Relaxed structures: Fm-3m SrSe(100) on Ia-3 La2O3(110)

9 cells of SrSe(100) on 2 of La2O3(110), with [01-3] along [1-1-1]; the film is strained by +4.7% and −1.3% in the plane and −0.3% along its normal. The learned potential PET-MAD placed the film on the substrate, for up to three pairs of terminations. DFT then relaxed up to 6 Å on each side of the interface, with the rest of the substrate held and the rest of the film rigid, and the same atoms of each slab alone.

The interface (80 La, 120 O, 54 Se and 54 Sr atoms), relaxed in r2SCAN+rVV10:
308
Lattice="9.8162 0 0 3.2721 18.5096 0 0 0 50.4" pbc="T T F"
O 0.89 4.561 7.044
O 7.434 13.815 7.044
La 4.711 0.272 7.101
O 4.1 2.507 7.113
La 11.255 9.527 7.101
O 10.644 11.761 7.113
O 7.115 6.402 7.245
O 3.843 15.656 7.245
La 1.665 2.4 7.332
La 4.948 6.988 7.305
O 2.652 7.501 7.324
La 8.209 11.655 7.332
La 11.492 16.243 7.305
O 9.196 16.756 7.324
La 8.451 4.477 7.491
La 5.179 13.732 7.491
O 9.157 2.122 7.582
O 5.885 11.377 7.582
O 2.568 0.045 7.656
O 9.112 9.3 7.656
La 1.816 5.771 8.821
La 8.36 15.025 8.821
O 4.325 5.663 9.028
O 5.628 8.332 8.988
O 10.869 14.918 9.028
O 12.172 17.586 8.988
O 5.627 0.937 9.074
La 8.02 7.83 9.111
O 2.355 10.192 9.074
La 4.748 17.084 9.111
La 4.753 3.272 9.208
La 11.297 12.527 9.208
O 7.13 3.611 9.303
O 9.265 5.779 9.305
O 3.858 12.866 9.303
O 5.993 15.034 9.305
La 8.031 1.32 9.419
O 2.262 3.368 9.352
La 4.759 10.575 9.419
O 8.806 12.623 9.352
O 9.029 9.168 10.903
O 5.756 18.423 10.903
O 2.236 6.903 10.968
La 4.723 7.082 11
O 8.781 16.157 10.968
La 11.268 16.337 11
O 9.284 2.456 11.125
O 6.012 11.711 11.125
La 4.898 0.006 11.205
La 8.2 4.638 11.205
La 11.442 9.261 11.205
La 4.928 13.893 11.205
O 7.094 6.813 11.256
O 3.822 16.067 11.256
La 1.826 2.185 11.416
O 4.312 2.358 11.415
La 8.37 11.44 11.416
O 10.856 11.613 11.415
O 7.343 0.053 11.498
O 4.071 9.308 11.498
O 7.095 3.458 13.028
O 4.314 5.945 13.042
La 8.367 7.966 12.957
O 3.823 12.713 13.028
O 10.858 15.2 13.042
La 5.095 17.221 12.957
O 9.265 5.642 13.117
O 5.993 14.896 13.117
La 8.367 1.421 13.185
La 1.823 6.048 13.185
La 5.095 10.675 13.185
La 8.367 15.303 13.185
O 0.895 0.901 13.342
O 2.231 3.675 13.253
O 10.711 8.362 13.328
O 7.439 10.156 13.342
O 8.775 12.929 13.253
O 7.439 17.617 13.328
La 4.722 3.602 13.414
La 11.266 12.857 13.414
O 4.167 9.246 14.889
O 10.711 18.501 14.889
La 7.994 4.759 14.96
O 7.328 7.166 14.978
La 4.722 14.014 14.96
O 4.056 16.421 14.978
O 4.056 2.019 15.099
O 10.601 11.274 15.099
La 1.636 2.314 15.189
La 4.908 6.941 15.189
La 8.18 11.569 15.189
La 11.452 16.196 15.189
O 9.032 2.609 15.278
O 5.76 11.864 15.278
O 2.488 6.716 15.399
La 1.823 9.123 15.417
O 9.032 15.971 15.399
La 8.367 18.378 15.417
O 5.649 4.636 15.489
O 12.193 13.891 15.489
La 8.367 1.025 16.964
O 2.377 3.726 17.035
O 8.921 5.52 17.05
La 5.095 10.28 16.964
O 8.921 12.981 17.035
O 5.649 14.775 17.05
O 1.041 0.953 17.125
O 7.586 10.208 17.125
La 4.722 3.207 17.192
La 7.994 7.834 17.192
La 11.266 12.462 17.192
La 4.722 17.089 17.192
O 5.993 1.169 17.35
O 5.503 7.937 17.335
O 10.367 8.241 17.26
O 2.721 10.424 17.35
O 12.047 17.192 17.335
O 7.095 17.495 17.26
La 1.45 5.916 17.421
La 7.994 15.171 17.421
O 5.76 4.558 18.896
O 2.488 13.812 18.896
O 8.775 2.271 18.986
La 1.45 2.446 18.968
O 5.503 11.525 18.986
La 7.994 11.7 18.968
O 2.721 7.071 19.107
O 9.265 16.326 19.107
La 4.908 0 19.196
La 8.18 4.627 19.196
La 1.636 9.255 19.196
La 4.908 13.882 19.196
O 3.823 2.184 19.286
O 10.367 11.438 19.286
La 5.095 6.809 19.425
O 7.586 6.984 19.407
La 11.639 16.064 19.425
O 4.314 16.239 19.407
O 10.601 4.697 19.497
O 7.328 13.952 19.497
O 7.068 17.301 20.903
O 6.041 1.083 21.016
La 5.148 3.364 20.954
La 11.62 12.609 20.956
O 1.052 1.395 21.108
O 10.402 8.07 21.131
O 7.572 10.561 21.067
La 8.355 15.288 21.14
O 11.977 17.634 21.133
O 2.689 10.259 21.191
La 5.074 10.644 21.163
La 8.404 1.499 21.307
La 1.874 6.055 21.258
O 4.138 12.936 21.262
La 4.653 17.526 21.322
O 4.192 5.587 21.418
La 8 8.234 21.448
O 5.542 8.252 21.362
O 10.725 14.793 21.367
O 7.514 3.857 21.472
La 4.761 0.099 22.786
O 4.098 2.547 22.873
O 7.385 13.889 22.881
O 10.504 11.864 22.966
O 3.956 15.907 22.964
La 11.242 9.472 23.086
O 1.141 4.685 23.192
La 11.343 16.335 23.167
O 8.909 16.472 23.158
La 1.779 2.213 23.323
O 7.396 6.721 23.295
La 8.11 11.627 23.265
La 4.992 13.829 23.334
O 5.735 18.372 23.256
La 5.004 6.886 23.367
O 2.655 7.389 23.4
O 5.663 11.372 23.362
O 9.213 2.312 23.462
O 8.909 9.336 23.514
La 8.529 4.547 23.664
O 12.527 18.049 24.18
O 6.256 0.896 24.354
La 8.14 15.028 24.864
La 4.723 17.241 24.888
La 4.973 2.833 25.046
La 2.026 5.817 25.032
O 4.286 5.134 25.112
La 11.148 12.844 25.064
O 3.681 13.013 25.089
O 5.716 15.196 25.141
La 8.059 8.004 25.183
O 5.783 8.612 25.23
O 2.219 10.496 25.229
La 4.494 10.635 25.175
O 10.579 15.217 25.197
La 8.208 1.187 25.273
O 8.678 12.784 25.337
O 2.894 1.702 25.395
O 7.478 3.444 25.411
O 9.678 6.412 25.499
Sr 4.452 14.392 27.157
Sr 10.412 16.314 27.581
Se 3.227 17.945 27.602
Sr 2.686 1.018 27.681
Se 1.434 3.887 27.739
Se 3.141 7.677 27.765
Se 8.988 9.641 27.783
Sr 8.213 12.632 27.781
Se 7.393 15.813 27.78
Se 5.618 1.813 27.876
Sr 8.218 3.316 27.857
Sr 4.388 4.912 27.867
Sr 2.088 10.491 27.874
Se 5.246 11.602 27.91
Se 7.163 6.027 27.972
Sr 10.073 6.743 28.021
Sr 5.995 8.71 27.996
Se 11.253 13.45 28.035
Se 4.164 14.9 30.845
Sr 7.069 15.942 30.832
Se 10.023 16.922 30.831
Sr 12.903 17.955 30.823
Se 2.667 0.584 30.867
Sr 5.603 1.499 30.911
Se 8.45 2.657 30.9
Sr 1.53 3.623 30.942
Se 4.41 4.677 30.94
Se 8.119 12.821 30.925
Sr 7.285 5.736 31.039
Se 10.209 6.711 31.019
Sr 3.296 7.712 30.995
Se 6.195 8.779 31.009
Sr 9.117 9.791 30.979
Se 2.259 10.715 30.958
Sr 5.16 11.885 30.982
Sr 11.072 13.852 31.001
Sr 2.643 0.522 34.046
Se 5.551 1.551 34.046
Sr 8.46 2.579 34.046
Se 1.552 3.607 34.046
Sr 4.461 4.636 34.046
Se 7.369 5.664 34.046
Sr 10.278 6.692 34.046
Se 3.37 7.721 34.046
Sr 6.279 8.749 34.046
Se 9.187 9.777 34.046
Sr 2.28 10.805 34.046
Se 5.188 11.834 34.046
Sr 8.097 12.862 34.046
Se 11.005 13.89 34.046
Sr 4.097 14.919 34.046
Se 7.006 15.947 34.046
Sr 9.914 16.975 34.046
Se 12.823 18.004 34.046
Se 2.643 0.522 37.163
Sr 5.551 1.551 37.163
Se 8.46 2.579 37.163
Sr 1.552 3.607 37.163
Se 4.461 4.636 37.163
Sr 7.369 5.664 37.163
Se 10.278 6.692 37.163
Sr 3.37 7.721 37.163
Se 6.279 8.749 37.163
Sr 9.187 9.777 37.163
Se 2.28 10.805 37.163
Sr 5.188 11.834 37.163
Se 8.097 12.862 37.163
Sr 11.005 13.89 37.163
Se 4.097 14.919 37.163
Sr 7.006 15.947 37.163
Se 9.914 16.975 37.163
Sr 12.823 18.004 37.163
Sr 2.646 0.527 40.286
Se 5.553 1.553 40.26
Sr 8.463 2.584 40.286
Se 1.554 3.61 40.26
Sr 4.464 4.641 40.286
Se 7.371 5.666 40.26
Sr 10.281 6.697 40.286
Se 3.371 7.723 40.26
Sr 6.282 8.754 40.286
Se 9.188 9.78 40.26
Sr 2.282 10.811 40.286
Se 5.189 11.836 40.26
Sr 8.1 12.867 40.286
Se 11.006 13.893 40.26
Sr 4.1 14.924 40.286
Se 7.007 15.95 40.26
Sr 9.917 16.98 40.286
Se 12.824 18.006 40.26
Sr 5.551 1.553 43.305
Sr 1.552 3.609 43.305
Sr 7.369 5.666 43.305
Sr 3.37 7.723 43.305
Sr 9.187 9.779 43.305
Sr 5.188 11.836 43.305
Sr 11.005 13.893 43.305
Sr 7.006 15.949 43.305
Sr 12.822 18.006 43.305
Se 2.643 0.523 43.389
Se 8.46 2.58 43.389
Se 4.46 4.637 43.389
Se 10.277 6.693 43.389
Se 6.278 8.75 43.389
Se 2.279 10.807 43.389
Se 8.096 12.863 43.389
Se 4.097 14.92 43.389
Se 9.914 16.976 43.389

The strained slab of Fm-3m SrSe(100) alone (54 Se and 54 Sr atoms), relaxed in r2SCAN+rVV10:
108
Lattice="9.8162 0 0 3.2721 18.5096 0 0 0 28.8" pbc="T T F"
Se 5.559 1.553 6.616
Se 1.56 3.61 6.616
Se 7.377 5.667 6.616
Se 3.378 7.723 6.616
Se 9.195 9.78 6.616
Se 5.195 11.836 6.616
Se 11.012 13.893 6.616
Se 7.013 15.95 6.616
Se 12.83 18.006 6.616
Sr 2.651 0.525 6.7
Sr 8.468 2.581 6.7
Sr 4.469 4.638 6.7
Sr 10.286 6.694 6.7
Sr 6.287 8.751 6.7
Sr 2.288 10.808 6.7
Sr 8.105 12.864 6.7
Sr 4.105 14.921 6.7
Sr 9.922 16.978 6.7
Se 2.65 0.526 9.745
Sr 5.56 1.554 9.718
Se 8.467 2.583 9.745
Sr 1.56 3.61 9.718
Se 4.468 4.639 9.745
Sr 7.377 5.667 9.718
Se 10.285 6.696 9.745
Sr 3.378 7.723 9.718
Se 6.286 8.752 9.745
Sr 9.195 9.78 9.718
Se 2.286 10.809 9.745
Sr 5.196 11.837 9.718
Se 8.103 12.866 9.745
Sr 11.013 13.893 9.718
Se 4.104 14.922 9.745
Sr 7.014 15.95 9.718
Se 9.921 16.979 9.745
Sr 12.831 18.007 9.718
Sr 2.652 0.524 12.841
Se 5.56 1.552 12.841
Sr 8.469 2.58 12.841
Se 1.561 3.608 12.841
Sr 4.47 4.637 12.841
Se 7.378 5.665 12.841
Sr 10.287 6.694 12.841
Se 3.379 7.722 12.841
Sr 6.288 8.75 12.841
Se 9.196 9.778 12.841
Sr 2.288 10.807 12.841
Se 5.197 11.835 12.841
Sr 8.105 12.863 12.841
Se 11.014 13.892 12.841
Sr 4.106 14.92 12.841
Se 7.015 15.948 12.841
Sr 9.923 16.977 12.841
Se 12.832 18.005 12.841
Se 2.652 0.524 15.958
Sr 5.56 1.552 15.958
Se 8.469 2.58 15.958
Sr 1.561 3.608 15.958
Se 4.47 4.637 15.958
Sr 7.378 5.665 15.958
Se 10.287 6.694 15.958
Sr 3.379 7.722 15.958
Se 6.288 8.75 15.958
Sr 9.196 9.778 15.958
Se 2.288 10.807 15.958
Sr 5.197 11.835 15.958
Se 8.105 12.863 15.958
Sr 11.014 13.892 15.958
Se 4.106 14.92 15.958
Sr 7.015 15.948 15.958
Se 9.923 16.977 15.958
Sr 12.832 18.005 15.958
Sr 2.655 0.529 19.081
Se 5.561 1.554 19.055
Sr 8.472 2.585 19.081
Se 1.562 3.611 19.055
Sr 4.473 4.642 19.081
Se 7.379 5.668 19.055
Sr 10.29 6.699 19.081
Se 3.38 7.724 19.055
Sr 6.29 8.755 19.081
Se 9.197 9.781 19.055
Sr 2.291 10.812 19.081
Se 5.198 11.838 19.055
Sr 8.108 12.868 19.081
Se 11.015 13.894 19.055
Sr 4.109 14.925 19.081
Se 7.016 15.951 19.055
Sr 9.926 16.982 19.081
Se 12.833 18.008 19.055
Sr 5.56 1.554 22.1
Sr 1.561 3.611 22.1
Sr 7.378 5.667 22.1
Sr 3.379 7.724 22.1
Sr 9.196 9.781 22.1
Sr 5.197 11.837 22.1
Sr 11.014 13.894 22.1
Sr 7.014 15.95 22.1
Sr 12.831 18.007 22.1
Se 2.651 0.525 22.184
Se 8.468 2.581 22.184
Se 4.469 4.638 22.184
Se 10.286 6.695 22.184
Se 6.287 8.751 22.184
Se 2.288 10.808 22.184
Se 8.105 12.864 22.184
Se 4.106 14.921 22.184
Se 9.923 16.978 22.184

The interface (80 La, 120 O, 54 Se and 54 Sr atoms), relaxed in r2SCAN+rVV10:
308
Lattice="9.8162 0 0 3.2721 18.5096 0 0 0 50.4" pbc="T T F"
La 1.867 5.608 7.049
La 8.412 14.863 7.049
O 5.573 0.933 7.099
O 5.866 8.563 7.145
O 2.301 10.188 7.099
O 12.41 17.818 7.145
O 4.21 5.542 7.232
O 10.754 14.797 7.232
La 4.71 3.201 7.289
O 9.386 5.976 7.34
La 7.981 7.83 7.256
La 11.254 12.456 7.289
O 6.114 15.231 7.34
La 4.709 17.085 7.256
La 7.859 1.274 7.451
O 2.182 3.456 7.452
O 6.941 3.511 7.546
La 4.586 10.528 7.451
O 8.727 12.711 7.452
O 3.669 12.766 7.546
La 4.751 7.072 8.847
O 8.988 9.176 8.764
La 11.295 16.327 8.847
O 5.716 18.431 8.764
O 2.235 6.875 8.929
O 8.779 16.13 8.929
O 9.24 2.401 9.074
La 8.243 4.601 9.069
La 11.42 9.248 9.12
O 5.968 11.656 9.074
La 4.971 13.856 9.069
La 8.148 18.503 9.12
O 7.155 6.83 9.17
O 3.883 16.084 9.17
O 7.274 0.117 9.417
La 1.767 2.192 9.382
O 4.268 2.349 9.402
O 4.002 9.372 9.417
La 8.311 11.447 9.382
O 10.812 11.604 9.402
O 7.106 3.474 10.993
O 4.337 5.976 10.982
La 8.363 7.955 10.96
O 3.834 12.729 10.993
O 10.881 15.23 10.982
La 5.091 17.21 10.96
O 9.273 5.659 11.103
O 6.001 14.914 11.103
La 8.341 1.429 11.158
O 2.224 3.686 11.231
La 1.822 6.041 11.159
La 5.069 10.683 11.158
O 8.768 12.94 11.231
La 8.367 15.296 11.159
O 0.886 0.883 11.31
O 10.682 8.359 11.295
O 7.43 10.138 11.31
O 7.41 17.614 11.295
La 4.739 3.617 11.367
La 11.283 12.872 11.367
O 4.167 9.246 12.839
O 10.711 18.501 12.839
La 7.994 4.759 12.911
O 7.328 7.166 12.929
La 4.722 14.014 12.911
O 4.056 16.421 12.929
O 4.056 2.019 13.05
La 1.636 2.314 13.14
La 4.908 6.941 13.14
O 10.601 11.274 13.05
La 8.18 11.569 13.14
La 11.452 16.196 13.14
O 9.032 2.609 13.229
O 5.76 11.864 13.229
O 5.649 4.636 13.44
O 2.488 6.716 13.35
La 1.823 9.123 13.368
O 12.193 13.891 13.44
O 9.032 15.971 13.35
La 8.367 18.378 13.368
La 8.367 1.025 14.915
La 5.095 10.28 14.915
O 2.377 3.726 14.986
O 8.921 5.52 15.001
O 8.921 12.981 14.986
O 5.649 14.775 15.001
O 1.041 0.953 15.075
La 4.722 3.207 15.143
La 7.994 7.834 15.143
O 7.586 10.208 15.075
La 11.266 12.462 15.143
La 4.722 17.089 15.143
O 10.367 8.241 15.211
O 7.095 17.495 15.211
O 5.993 1.169 15.301
O 5.503 7.937 15.286
O 2.721 10.424 15.301
O 12.047 17.192 15.286
La 1.45 5.916 15.372
La 7.994 15.171 15.372
O 5.76 4.558 16.847
O 2.488 13.812 16.847
O 8.775 2.271 16.936
La 1.45 2.446 16.919
O 5.503 11.525 16.936
La 7.994 11.7 16.919
La 4.908 0 17.147
La 8.18 4.627 17.147
O 2.721 7.071 17.058
La 1.636 9.255 17.147
La 4.908 13.882 17.147
O 9.265 16.326 17.058
O 3.823 2.184 17.237
O 10.367 11.438 17.237
O 10.601 4.697 17.447
La 5.095 6.809 17.375
O 7.586 6.984 17.358
O 7.328 13.952 17.447
La 11.639 16.064 17.375
O 4.314 16.239 17.358
La 5.095 3.339 18.922
La 11.639 12.594 18.922
O 1.041 1.318 19.008
O 10.367 8.085 18.993
O 7.586 10.572 19.008
O 7.095 17.34 18.993
O 5.993 1.014 19.083
O 2.721 10.269 19.083
La 8.367 1.421 19.151
La 1.823 6.048 19.151
O 5.503 8.302 19.219
La 5.095 10.675 19.151
La 8.367 15.303 19.151
O 12.047 17.557 19.219
O 7.439 3.735 19.294
O 4.167 5.529 19.308
O 4.167 12.99 19.294
O 10.711 14.783 19.308
La 7.994 8.23 19.379
La 4.722 17.485 19.379
O 3.975 2.464 20.807
O 0.917 4.606 20.804
La 4.712 0.117 20.874
O 7.417 13.903 20.928
O 7.351 6.629 21.018
La 11.286 9.429 20.956
O 10.686 11.839 21.04
La 4.92 7.017 21.129
O 4.038 15.918 21.114
La 1.591 2.316 21.154
La 8.221 11.58 21.156
La 11.425 16.146 21.184
O 8.997 2.066 21.281
La 8.417 4.492 21.302
O 2.49 7.282 21.267
O 9.012 16.456 21.272
O 8.934 9.298 21.403
O 5.788 11.327 21.421
La 5.086 13.718 21.415
O 5.617 18.475 21.551
O 5.636 0.924 22.854
La 4.765 3.27 22.941
O 4.407 5.622 22.947
La 1.916 5.657 22.943
La 8.342 14.909 23.035
O 2.328 3.387 23.134
La 8.073 7.765 23.141
O 5.741 8.332 23.057
O 2.506 10.116 23.079
O 10.74 14.836 23.104
O 12.166 17.522 23.149
O 7.127 3.66 23.164
La 4.694 17.178 23.197
O 9.361 5.739 23.26
O 8.842 12.518 23.341
O 3.888 12.809 23.29
La 7.993 1.288 23.352
La 11.323 12.452 23.376
O 5.888 15.13 23.42
La 4.833 10.501 23.6
O 9.581 2.633 24.326
O 9.249 9.122 24.555
La 4.784 0.228 24.945
La 8.315 4.529 24.906
La 4.952 6.888 24.868
O 4.166 2.473 24.95
La 1.756 8.976 25.032
O 8.759 16.415 24.985
La 11.087 16.408 24.958
O 2.006 0.111 25.058
O 2.527 6.417 25.126
La 4.867 13.869 25.131
La 1.863 2.391 25.193
O 7.367 6.619 25.179
La 8.474 11.173 25.2
O 6.179 11.917 25.15
O 6.969 0.71 25.416
O 4.145 9.003 25.427
O 10.816 11.211 25.462
O 2.888 14.93 25.566
Sr 2.568 5.369 27.484
Sr 7.026 1.823 27.586
Se 9.772 3.695 27.572
Sr 8.347 6.984 27.56
Sr 4.585 18.316 27.621
Se 9.393 13.685 27.677
Se 5.522 5.777 27.76
Sr 4.614 8.996 27.842
Se 5.57 15.508 27.829
Sr 8.431 16.515 27.827
Se 4.088 0.945 27.883
Se 7.629 9.845 27.931
Se 3.699 11.869 27.908
Se 11.432 17.517 27.941
Se 1.526 8.072 27.99
Sr 10.657 10.994 28.01
Sr 12.375 14.642 27.963
Sr 6.565 12.633 28.08
Se 1.093 0.359 30.823
Se 6.91 2.402 30.805
Sr 9.781 3.513 30.806
Se 2.821 4.58 30.807
Sr 5.74 5.527 30.839
Se 8.641 6.585 30.836
Sr 3.974 1.439 30.872
Se 4.674 8.667 30.946
Se 8.38 16.773 30.937
Sr 1.741 7.637 30.989
Sr 7.62 9.622 30.998
Se 10.512 10.756 31.026
Sr 3.631 11.72 31.018
Se 6.55 12.728 31.034
Sr 9.445 13.775 30.987
Se 12.366 14.759 31.013
Sr 5.461 15.806 30.974
Sr 11.284 17.843 30.974
Sr 1.066 0.397 34.044
Se 3.974 1.426 34.044
Sr 6.883 2.454 34.044
Se 9.791 3.482 34.044
Sr 2.884 4.511 34.044
Se 5.792 5.539 34.044
Sr 8.701 6.567 34.044
Se 1.793 7.596 34.044
Sr 4.702 8.624 34.044
Se 7.61 9.652 34.044
Sr 10.518 10.68 34.044
Se 3.611 11.709 34.044
Sr 6.519 12.737 34.044
Se 9.428 13.765 34.044
Sr 12.336 14.794 34.044
Se 5.429 15.822 34.044
Sr 8.337 16.85 34.044
Se 11.246 17.879 34.044
Se 1.066 0.397 37.161
Sr 3.974 1.426 37.161
Se 6.883 2.454 37.161
Sr 9.791 3.482 37.161
Se 2.884 4.511 37.161
Sr 5.792 5.539 37.161
Se 8.701 6.567 37.161
Sr 1.793 7.596 37.161
Se 4.702 8.624 37.161
Sr 7.61 9.652 37.161
Se 10.518 10.68 37.161
Sr 3.611 11.709 37.161
Se 6.519 12.737 37.161
Sr 9.428 13.765 37.161
Se 12.336 14.794 37.161
Sr 5.429 15.822 37.161
Se 8.337 16.85 37.161
Sr 11.246 17.879 37.161
Sr 1.069 0.403 40.284
Se 3.976 1.428 40.259
Sr 6.886 2.459 40.284
Se 9.793 3.485 40.259
Sr 2.887 4.516 40.284
Se 5.793 5.542 40.259
Sr 8.704 6.572 40.284
Se 1.794 7.598 40.259
Sr 4.705 8.629 40.284
Se 7.611 9.655 40.259
Sr 10.521 10.686 40.284
Se 3.612 11.711 40.259
Sr 6.522 12.742 40.284
Se 9.429 13.768 40.259
Sr 12.339 14.799 40.284
Se 5.43 15.825 40.259
Sr 8.34 16.855 40.284
Se 11.247 17.881 40.259
Sr 3.974 1.428 43.303
Sr 9.791 3.485 43.303
Sr 5.792 5.541 43.303
Sr 1.793 7.598 43.303
Sr 7.61 9.654 43.303
Sr 3.611 11.711 43.303
Sr 9.428 13.768 43.303
Sr 5.428 15.824 43.303
Sr 11.245 17.881 43.303
Se 1.065 0.399 43.387
Se 6.882 2.455 43.387
Se 2.883 4.512 43.387
Se 8.7 6.568 43.387
Se 4.701 8.625 43.387
Se 10.518 10.682 43.387
Se 6.519 12.738 43.387
Se 12.336 14.795 43.387
Se 8.337 16.852 43.387
